Relaxed crystal structures

YCd4O(BO3)3 (Cm), relaxed in HSE06:
{"group": "Cm", "cell": {"a": 7.927, "b": 15.767, "c": 3.495, "beta": 100.18}, "sites": [["Y", "2a", 0, 0, 0], ["Cd", "4b", 0.1397, 0.388, 0.3324], ["Cd", "4b", 0.261, 0.1833, 0.6378], ["B", "2a", 0.3682, 0, 0.7051], ["B", "4b", 0.4491, 0.3034, 0.0859], ["O", "2a", 0.1935, 0, 0.5899], ["O", "2a", 0.8234, 0, 0.425], ["O", "4b", 0.0854, 0.142, 0.0745], ["O", "4b", 0.2887, 0.3237, 0.8888], ["O", "4b", 0.4543, 0.0759, 0.7623], ["O", "4b", 0.4721, 0.2313, 0.3047]]}

CdB2O4 (C2/c), relaxed in HSE06:
{"group": "C2/c", "cell": {"a": 12.176, "b": 4.299, "c": 6.035, "beta": 106.24}, "sites": [["Cd", "4e", 0, 0.3011, 0.25], ["B", "8f", 0.1926, 0.8269, 0.2049], ["O", "8f", 0.0855, 0.7272, 0.1232], ["O", "8f", 0.2094, 0.1468, 0.2307]]}

CdB2O4 (C2), relaxed in HSE06:
{"group": "C2", "cell": {"a": 6.026, "b": 4.314, "c": 6.008, "beta": 102.15}, "sites": [["Cd", "2a", 0, 0, 0], ["B", "4c", 0.2384, 0.4987, 0.3866], ["O", "4c", 0.2211, 0.3971, 0.1742], ["O", "4c", 0.2395, 0.8183, 0.4198]]}

CdB6O10 (C2), relaxed in HSE06:
{"group": "C2", "cell": {"a": 6.261, "b": 4.347, "c": 13.391, "beta": 95.17}, "sites": [["Cd", "2a", 0, 0, 0], ["B", "4c", 0.1851, 0.4823, 0.1669], ["B", "4c", 0.1883, -0.0106, 0.264], ["B", "4c", 0.2387, -0.0149, 0.4519], ["O", "4c", 0.2072, 0.384, 0.0741], ["O", "4c", 0.1707, 0.8005, 0.1815], ["O", "4c", 0.1735, 0.2994, 0.2501], ["O", "4c", 0.2159, 0.8667, 0.3576], ["O", "4c", 0.2425, 0.2957, 0.4665]]}

CdB2O4 (P21/c), relaxed in HSE06:
{"group": "P2_1/c", "cell": {"a": 5.983, "b": 4.323, "c": 6.157, "beta": 108.11}, "sites": [["Cd", "2a", 0, 0, 0], ["B", "4e", 0.3847, 0.5007, 0.2394], ["O", "4e", 0.1712, 0.3985, 0.224], ["O", "4e", 0.4168, 0.8205, 0.2338]]}
